Relaxed surfaces of ScN10Al9 (P3m1)

Miller indices refer to the conventional cell with roughly a = 3.1 Å, c = 25.2 Å. A slab's termination, or an adsorbate's site, needn't be the most stable one. Unless it was free, the lattice is the bulk crystal's, which may come from another functional.

A (10-11) slab (36 Al, 40 N and 4 Sc atoms), relaxed in r2SCAN with the first 33 atoms held:
80
Lattice="3.1166 0 0 1.5583 25.3822 0 0 0 25.9024" pbc="T T F"
N 3.117 8.719 10.864
N 1.558 1.129 10.957
Al 3.117 11.804 11.194
Al 1.558 4.268 11.293
N 3.117 13.679 11.395
N 1.558 6.143 11.493
Al 3.117 16.765 11.725
Sc 1.558 24.593 11.657
Al 1.558 9.228 11.823
N 3.117 18.64 11.925
N 1.558 11.103 12.024
Al 3.117 21.725 12.255
Al 1.558 14.189 12.354
N 3.117 23.599 12.455
N 1.558 16.064 12.554
Al 1.558 1.603 12.818
Al 1.558 19.15 12.884
N 1.558 3.475 13.018
N 1.558 21.024 13.085
Al 1.558 6.557 13.347
N 1.558 8.432 13.548
N 3.117 0.842 13.641
Al 1.558 11.517 13.878
Al 3.117 3.981 13.977
N 1.558 13.392 14.078
N 3.117 5.856 14.177
Sc 3.117 24.306 14.341
Al 1.558 16.478 14.408
Al 3.117 8.941 14.507
N 1.558 18.353 14.609
N 3.117 10.816 14.708
Al 1.558 21.438 14.939
Al 3.117 13.902 15.038
Al 1.558 2.206 7.62
N 1.558 3.955 7.756
N 1.558 8.957 8.247
N 3.117 1.325 8.332
Al 1.558 7.204 8.27
Al 3.117 4.5 8.547
N 3.117 6.376 8.804
Al 1.558 12.186 8.769
N 1.558 13.942 8.771
Sc 3.117 25.012 8.834
Al 3.117 9.478 9.058
N 3.117 11.361 9.302
Al 1.558 17.167 9.299
N 1.558 18.934 9.301
N 1.558 23.895 9.519
Al 3.117 14.449 9.593
N 3.117 16.346 9.824
Al 1.558 22.103 9.809
Al 3.117 19.406 10.141
Al 3.117 1.93 10.198
N 3.117 21.336 10.343
N 3.117 3.768 10.364
Al 3.117 6.851 10.714
N 1.558 23.3 15.119
N 3.117 15.773 15.206
Al 3.117 18.9 15.531
Al 3.117 1.194 15.568
N 3.117 3.108 15.709
N 3.117 20.741 15.722
Al 3.117 6.193 16.109
N 1.558 0.411 16.164
N 3.117 8.087 16.253
Al 1.558 3.783 16.423
Al 3.117 11.173 16.637
N 1.558 5.505 16.779
N 3.117 13.058 16.782
Al 1.558 8.775 16.959
Al 3.117 16.159 17.145
Sc 1.558 24.098 17.095
N 1.558 10.49 17.317
N 3.117 18.034 17.272
Al 1.558 13.755 17.483
Al 3.117 21.252 17.729
N 1.558 15.469 17.822
N 3.117 23.094 17.835
Al 1.558 18.748 17.958
N 1.558 20.453 18.313

A (10-10) slab (36 Al, 40 N and 4 Sc atoms), relaxed in r2SCAN with the first 29 atoms held:
80
Lattice="3.1166 0 0 0 25.2383 0 0 0 24.7966" pbc="T T F"
N 1.558 1.616 11.049
Al 1.558 4.773 11.049
N 1.558 6.659 11.049
Al 1.558 9.762 11.049
N 1.558 11.648 11.049
Al 1.558 14.751 11.049
N 1.558 16.637 11.049
Al 1.558 19.74 11.049
N 1.558 21.625 11.049
Sc 0 25.022 11.948
Al 1.558 2.286 12.848
N 1.558 4.168 12.848
Al 1.558 7.268 12.848
N 1.558 9.153 12.848
Al 1.558 12.257 12.848
N 1.558 14.142 12.848
Al 1.558 17.245 12.848
N 1.558 19.131 12.848
Al 1.558 22.234 12.848
N 1.558 24.119 12.848
N 0 1.616 13.748
Al 0 4.773 13.748
N 0 6.659 13.748
Al 0 9.762 13.748
N 0 11.648 13.748
Al 0 14.751 13.748
N 0 16.637 13.748
Al 0 19.74 13.748
N 0 21.625 13.748
N 1.558 23.995 7.213
N 1.558 14.112 7.548
N 1.558 19.104 7.549
N 1.558 4.135 7.554
N 1.558 9.117 7.552
Al 1.558 2.38 7.729
Al 1.558 7.368 7.733
Al 1.558 12.368 7.735
Al 1.558 17.361 7.736
Al 1.558 22.278 7.671
Al 0 4.719 8.303
Al 0 9.718 8.298
Al 0 14.714 8.296
Al 0 19.697 8.311
N 0 1.61 8.403
N 0 6.624 8.367
N 0 11.615 8.363
N 0 16.605 8.362
N 0 21.578 8.364
Sc 1.558 24.978 8.956
N 0 24.147 10.084
Al 0 2.288 10.197
N 0 4.177 10.202
Al 0 7.278 10.196
N 0 9.159 10.187
Al 0 12.27 10.199
N 0 14.147 10.182
Al 0 17.257 10.202
N 0 19.126 10.187
Al 0 22.282 10.186
Sc 1.558 25.014 14.665
Al 0 2.205 15.566
N 0 4.081 15.608
Al 0 7.225 15.616
N 0 9.113 15.585
Al 0 12.219 15.622
N 0 14.111 15.58
Al 0 17.211 15.624
N 0 19.11 15.584
Al 0 22.243 15.632
N 0 24.174 15.75
Al 1.558 4.873 16.209
Al 1.558 9.881 16.201
Al 1.558 14.872 16.199
Al 1.558 19.88 16.188
N 1.558 1.427 16.379
N 1.558 6.611 16.373
N 1.558 11.622 16.384
N 1.558 16.616 16.386
N 1.558 21.628 16.388
Sc 0 0.057 17.315

A (10-12) slab (36 Al, 40 N and 4 Sc atoms), relaxed in r2SCAN with the first 37 atoms held:
80
Lattice="3.1166 0 0 0 25.8092 0 0 0 27.7429" pbc="T T F"
Al 1.558 3.727 11.489
N 0 8.198 11.526
Al 1.558 21.554 11.622
N 1.558 5.571 11.884
Al 0 18.927 11.98
N 1.558 23.397 12.016
Al 0 11.233 12.175
N 0 20.771 12.375
Al 1.558 8.605 12.533
N 0 13.077 12.569
Al 1.558 0.918 12.729
N 1.558 10.449 12.927
N 1.558 2.759 13.122
Al 0 16.111 13.218
N 0 0.075 13.468
Al 1.558 13.484 13.576
N 0 17.955 13.613
Al 1.558 5.79 13.771
N 1.558 15.328 13.971
Sc 1.558 23.904 13.965
Al 0 3.162 14.129
N 1.558 7.634 14.165
Al 0 20.989 14.262
N 0 5.006 14.523
Al 1.558 18.362 14.62
N 0 22.832 14.656
Al 1.558 10.668 14.814
N 1.558 20.206 15.014
Al 0 8.041 15.172
N 1.558 12.512 15.209
Al 0 0.354 15.368
N 0 9.885 15.567
N 0 2.194 15.762
Al 1.558 15.547 15.858
N 1.558 25.32 16.108
Al 0 12.919 16.216
N 1.558 17.391 16.252
Al 1.558 2.004 7.789
N 1.558 3.792 7.927
N 0 1.199 8.246
Al 0 4.187 8.768
Al 1.558 6.903 8.777
N 1.558 8.661 8.944
N 0 6.05 9.259
Al 0 9.11 9.793
Al 1.558 11.852 9.802
N 1.558 13.603 9.993
Al 0 1.412 10.06
N 0 10.975 10.243
N 0 3.244 10.561
N 1.558 0.477 10.896
Al 0 14.032 10.853
Al 1.558 16.793 10.855
N 1.558 18.554 11.061
Al 0 6.35 11.168
N 0 15.908 11.283
Sc 0 24.665 11.387
Al 1.558 2.773 16.55
Al 0 5.172 16.478
N 0 14.759 16.573
Sc 0 23.51 16.634
N 0 7.028 16.827
Al 1.558 20.546 16.996
N 1.558 4.431 17.108
Al 0 17.882 17.217
N 1.558 22.437 17.447
Al 0 10.047 17.52
Al 1.558 7.64 17.597
N 0 19.711 17.669
N 0 11.907 17.869
N 1.558 9.305 18.139
Al 0 14.936 18.52
Al 1.558 12.523 18.635
N 0 16.785 18.83
N 1.558 14.196 19.149
Sc 1.558 22.584 19.544
Al 1.558 17.352 19.614
Al 0 19.832 19.756
N 0 21.635 20.143
N 1.558 18.985 20.217

A (11-22) slab (63 Al, 70 N and 7 Sc atoms), relaxed in r2SCAN with the first 60 atoms held:
140
Lattice="5.3982 0 0 0 25.43 0 0 0 27.048" pbc="T T F"
Al 4.498 6.64 11.236
Al 3.599 19.209 11.218
N 3.599 21.08 11.449
N 4.498 8.511 11.467
Al 0.9 9.116 11.541
Al 1.799 21.684 11.523
N 0.9 10.987 11.773
Al 4.498 11.591 11.847
N 1.799 23.555 11.754
Sc 0 24.451 11.865
N 3.599 0.84 12.09
N 4.498 13.463 12.078
Al 1.799 1.505 12.172
Al 0.9 14.067 12.153
N 1.799 3.373 12.403
N 0.9 15.938 12.384
Al 3.599 3.973 12.477
Al 4.498 16.543 12.459
N 3.599 5.845 12.708
N 4.498 18.414 12.69
Al 1.799 6.449 12.782
Al 0.9 19.018 12.764
N 1.799 8.32 13.013
N 0.9 20.889 12.995
Al 3.599 8.925 13.088
Al 4.498 21.493 13.07
N 3.599 10.796 13.319
N 4.498 23.364 13.301
Al 1.799 11.4 13.394
Sc 2.699 24.26 13.412
N 0.9 0.649 13.636
N 1.799 13.272 13.625
Al 4.498 1.314 13.718
Al 3.599 13.876 13.699
N 4.498 3.182 13.949
N 3.599 15.747 13.931
Al 0.9 3.782 14.023
Al 1.799 16.352 14.005
N 1.799 18.223 14.236
N 0.9 5.654 14.254
Al 4.498 6.258 14.329
Al 3.599 18.827 14.311
N 3.599 20.698 14.542
N 4.498 8.129 14.56
Al 0.9 8.734 14.635
Al 1.799 21.302 14.617
N 1.799 23.173 14.848
N 0.9 10.605 14.866
Al 4.498 11.209 14.94
Sc 0 24.069 14.958
N 3.599 0.458 15.183
N 4.498 13.081 15.171
Al 0.9 13.685 15.246
Al 1.799 1.123 15.265
N 1.799 2.991 15.496
N 0.9 15.556 15.477
Al 3.599 3.591 15.57
Al 4.498 16.161 15.552
N 3.599 5.463 15.801
N 4.498 18.032 15.783
N 0.822 2.212 7.564
Al 4.439 2.123 7.807
N 4.279 3.926 7.835
Al 0.716 4.263 7.975
N 0.86 6.129 8.102
Al 4.67 6.932 8.326
N 4.526 8.734 8.395
Al 0.727 9.493 8.652
N 0.879 11.277 8.711
Al 4.657 11.995 8.966
N 4.508 13.773 9.022
N 3.475 1.203 9.092
Al 1.747 1.934 9.133
Al 0.736 14.484 9.273
N 0.891 16.257 9.33
Al 3.526 4.345 9.438
N 1.782 3.777 9.485
Al 1.775 6.719 9.611
Al 4.665 16.974 9.589
N 3.579 6.216 9.655
N 4.511 18.738 9.669
N 1.793 8.642 9.904
Al 3.586 9.218 9.924
Al 0.729 19.474 9.91
N 0.877 21.237 9.977
N 3.592 11.131 10.217
Al 1.81 11.733 10.245
Al 4.668 22.005 10.226
N 4.403 23.758 10.19
Sc 2.731 24.738 10.185
N 1.804 13.624 10.53
N 0.911 1.005 10.619
Al 4.53 1.66 10.606
Al 3.585 14.227 10.558
N 3.593 16.106 10.842
N 4.491 3.543 10.902
Al 1.815 16.719 10.863
Al 0.857 4.185 10.988
N 0.885 6.058 11.202
N 1.811 18.592 11.157
Al 0.894 18.621 15.812
Al 1.81 6.059 15.898
N 1.808 7.942 16.119
N 0.892 20.508 16.077
Al 4.504 21.182 16.108
Al 3.593 8.531 16.21
N 3.595 10.423 16.427
Al 1.809 11.006 16.519
N 0.869 0.052 16.615
N 4.442 22.999 16.558
Sc 2.547 23.987 16.553
Al 4.654 0.99 16.672
N 1.811 12.908 16.734
Al 3.599 13.486 16.833
Al 0.737 3.544 16.908
N 4.537 2.749 16.964
N 3.61 15.399 17.06
Al 1.819 15.965 17.129
Al 4.665 6.011 17.221
N 0.896 5.263 17.312
N 1.838 17.885 17.333
Al 3.634 18.452 17.42
Al 0.739 8.481 17.535
N 4.507 7.736 17.618
N 3.658 20.341 17.625
Al 1.867 20.937 17.575
Al 4.666 10.959 17.842
N 0.896 10.213 17.926
N 1.688 22.782 18.131
N 4.516 12.695 18.235
Al 0.742 13.446 18.151
Sc 5.252 23.748 18.188
N 0.908 15.187 18.543
Al 4.697 15.964 18.458
N 4.586 17.725 18.847
Al 0.827 18.455 18.759
Al 4.769 20.912 18.999
N 1.078 20.234 19.192
N 4.255 22.458 19.756
Sc 2.28 22.191 19.907

A (10-10) slab (72 Al, 80 N and 8 Sc atoms), relaxed in r2SCAN with the first 78 atoms held:
160
Lattice="6.2333 0 0 0 25.2383 0 0 0 25.6963" pbc="T T F"
Al 0 2.286 11.049
Al 3.117 2.286 11.049
N 0 4.168 11.049
N 3.117 4.168 11.049
Al 0 7.268 11.049
Al 3.117 7.268 11.049
N 0 9.153 11.049
N 3.117 9.153 11.049
Al 0 12.257 11.049
Al 3.117 12.257 11.049
N 0 14.142 11.049
N 3.117 14.142 11.049
Al 0 17.245 11.049
Al 3.117 17.245 11.049
N 0 19.131 11.049
N 3.117 19.131 11.049
Al 0 22.234 11.049
Al 3.117 22.234 11.049
N 0 24.119 11.049
N 3.117 24.119 11.049
N 1.558 1.616 11.948
N 4.675 1.616 11.948
Al 1.558 4.773 11.948
Al 4.675 4.773 11.948
N 1.558 6.659 11.948
N 4.675 6.659 11.948
Al 1.558 9.762 11.948
Al 4.675 9.762 11.948
N 1.558 11.648 11.948
N 4.675 11.648 11.948
Al 1.558 14.751 11.948
Al 4.675 14.751 11.948
N 1.558 16.637 11.948
N 4.675 16.637 11.948
Al 1.558 19.74 11.948
Al 4.675 19.74 11.948
N 1.558 21.625 11.948
N 4.675 21.625 11.948
Sc 0 25.022 12.848
Sc 3.117 25.022 12.848
Al 1.558 2.286 13.748
Al 4.675 2.286 13.748
N 1.558 4.168 13.748
N 4.675 4.168 13.748
Al 1.558 7.268 13.748
Al 4.675 7.268 13.748
N 1.558 9.153 13.748
N 4.675 9.153 13.748
Al 1.558 12.257 13.748
Al 4.675 12.257 13.748
N 1.558 14.142 13.748
N 4.675 14.142 13.748
Al 1.558 17.245 13.748
Al 4.675 17.245 13.748
N 1.558 19.131 13.748
N 4.675 19.131 13.748
Al 1.558 22.234 13.748
Al 4.675 22.234 13.748
N 1.558 24.119 13.748
N 4.675 24.119 13.748
N 0 1.616 14.648
N 3.117 1.616 14.648
Al 0 4.773 14.648
Al 3.117 4.773 14.648
N 0 6.659 14.648
N 3.117 6.659 14.648
Al 0 9.762 14.648
Al 3.117 9.762 14.648
N 0 11.648 14.648
N 3.117 11.648 14.648
Al 0 14.751 14.648
Al 3.117 14.751 14.648
N 0 16.637 14.648
N 3.117 16.637 14.648
Al 0 19.74 14.648
Al 3.117 19.74 14.648
N 0 21.625 14.648
N 3.117 21.625 14.648
Sc 0 25.008 7.386
N 1.487 24.078 8.139
N 4.747 24.078 8.139
N 1.558 4.104 8.431
N 4.675 4.104 8.431
N 1.558 9.122 8.413
N 4.675 9.122 8.413
N 1.558 14.121 8.41
N 4.675 14.121 8.41
N 1.559 19.127 8.405
N 4.674 19.127 8.405
Al 1.598 2.357 8.565
Al 4.636 2.357 8.565
Al 1.559 7.379 8.597
Al 4.675 7.379 8.597
Al 1.558 12.376 8.597
Al 4.675 12.376 8.597
Al 1.559 17.377 8.597
Al 4.674 17.377 8.597
Al 1.553 22.351 8.587
Al 4.68 22.351 8.587
N 0 1.465 9.105
Al 0 4.717 9.175
Al 3.117 4.717 9.19
N 0 6.612 9.213
N 3.117 6.613 9.213
Al 0 9.72 9.175
Al 3.117 9.72 9.175
N 0 11.616 9.216
N 3.117 11.616 9.216
Al 0 14.714 9.175
Al 3.117 14.713 9.175
N 0 16.617 9.21
N 3.117 16.616 9.211
Al 0 19.7 9.188
Al 3.117 19.705 9.186
N 0 21.608 9.21
N 3.117 21.627 9.2
N 3.117 1.566 9.289
Sc 1.584 24.983 10.044
Sc 4.65 24.983 10.044
Sc 1.529 25.014 15.668
Sc 4.704 25.014 15.668
Al 3.117 2.288 16.399
N 0 4.065 16.494
N 3.117 4.159 16.453
Al 0 7.213 16.529
Al 3.117 7.202 16.527
N 0 9.109 16.473
N 3.117 9.104 16.474
Al 0 12.205 16.527
Al 3.117 12.206 16.527
N 0 14.095 16.471
N 3.117 14.096 16.471
Al 0 17.203 16.531
Al 3.117 17.202 16.53
N 0 19.084 16.467
N 3.117 19.082 16.465
N 0 24.104 16.455
Al 0 2.105 16.61
Al 0 22.277 16.562
Al 3.117 22.29 16.603
N 3.117 24.196 16.757
Al 1.545 4.858 17.101
Al 4.688 4.858 17.101
Al 1.559 9.861 17.102
Al 4.674 9.861 17.102
Al 1.558 14.854 17.099
Al 4.675 14.854 17.099
Al 1.559 19.864 17.077
Al 4.674 19.864 17.077
N 1.66 1.528 17.246
N 4.574 1.528 17.246
N 1.554 6.608 17.283
N 4.679 6.608 17.283
N 1.559 11.605 17.283
N 4.675 11.605 17.283
N 1.558 16.593 17.283
N 4.675 16.593 17.283
N 1.559 21.593 17.289
N 4.675 21.593 17.289
Sc 3.117 0.32 18.145
